Relaxed structures: AlAs0.8125Sb0.1875/In0.8125Al0.1875As on InP(001)

Each layer is strained to the substrate's lattice, and an alloy is one quasirandom cell.

A superlattice of the two layers (Al29As44In19Sb4), relaxed in r2SCAN:
96
Lattice="8.3226 0 0 0 8.3226 0 0 0 35.2812" pbc="T T T"
Al 8.302 0.006 0.696
Al 8.302 4.153 0.73
Al 4.179 4.179 0.766
Al 4.179 8.304 0.76
As 2.059 0 2.077
As 6.262 0.018 2.118
As 6.257 4.143 2.133
As 2.065 4.161 2.09
Al 1.987 6.244 3.434
Al 6.336 6.244 3.448
Al 2.08 2.079 3.485
Al 6.243 2.078 3.525
As 0.01 2.08 4.867
As 4.152 2.079 4.912
As 0.004 6.244 4.888
Sb 4.158 6.245 4.926
Al 0.004 0.011 6.245
Al 0.004 4.152 6.245
Al 4.158 0.101 6.397
Al 4.158 4.062 6.396
As 2.022 0.019 7.69
As 6.301 0.02 7.685
As 2.021 4.146 7.692
As 6.302 4.144 7.687
Al 1.954 2.08 9.072
Al 6.368 2.08 9.071
Al 1.971 6.246 9.052
Al 6.352 6.246 9.051
Sb 4.161 2.083 10.528
Sb 4.16 6.246 10.533
As 0.001 2.076 10.553
As 0.002 6.252 10.552
Al 0.003 4.146 11.923
Al 0.003 0.022 11.953
Al 4.158 0.007 12.122
Al 4.158 4.162 12.119
As 2.038 0.031 13.419
As 6.285 0.027 13.403
As 2.019 4.141 13.393
As 6.303 4.146 13.376
Al 1.971 6.238 14.723
Al 6.351 6.238 14.711
Al 2.064 2.099 14.838
Al 6.26 2.099 14.804
As 8.304 2.07 16.181
As 4.183 2.179 16.199
Sb 4.166 6.154 16.173
As 8.317 6.254 16.153
In 8.296 4.171 17.738
In 4.186 0.072 17.779
Al 4.184 4.08 17.784
In 8.293 8.311 17.782
As 2.17 4.136 19.178
As 2.087 0.016 19.311
As 6.15 4.237 19.279
As 6.227 8.233 19.41
In 2.103 2.119 20.839
In 6.224 2.112 20.839
In 2.124 6.198 20.8
Al 6.201 6.198 20.806
As 8.226 6.22 22.222
As 4.262 6.132 22.347
As 0.003 2.085 22.366
As 4.163 2.179 22.449
Al 4.178 4.178 23.866
In 8.31 4.192 23.881
In 4.174 8.294 23.864
In 8.306 8.279 23.874
As 2.189 4.178 25.322
As 6.135 4.165 25.344
As 2.092 8.31 25.441
As 6.228 8.316 25.464
In 2.125 2.122 26.977
In 6.204 2.121 26.979
In 2.125 6.203 26.98
In 6.199 6.201 26.982
As 8.315 2.1 28.511
As -0.001 6.219 28.488
As 4.176 2.186 28.643
As 4.163 6.136 28.621
Al 4.18 4.179 30.101
In 8.3 4.175 30.1
In 4.18 8.307 30.089
In 8.296 8.306 30.058
As 2.181 4.168 31.526
As 6.138 4.266 31.617
As 2.069 8.32 31.607
As 6.246 8.217 31.697
In 2.11 2.105 33.129
In 6.213 2.1 33.118
In 2.095 6.221 33.149
Al 6.226 6.223 33.143
As 8.222 6.221 34.625
As 4.165 2.082 34.746
As 8.319 2.097 34.667
As 4.262 6.24 34.657
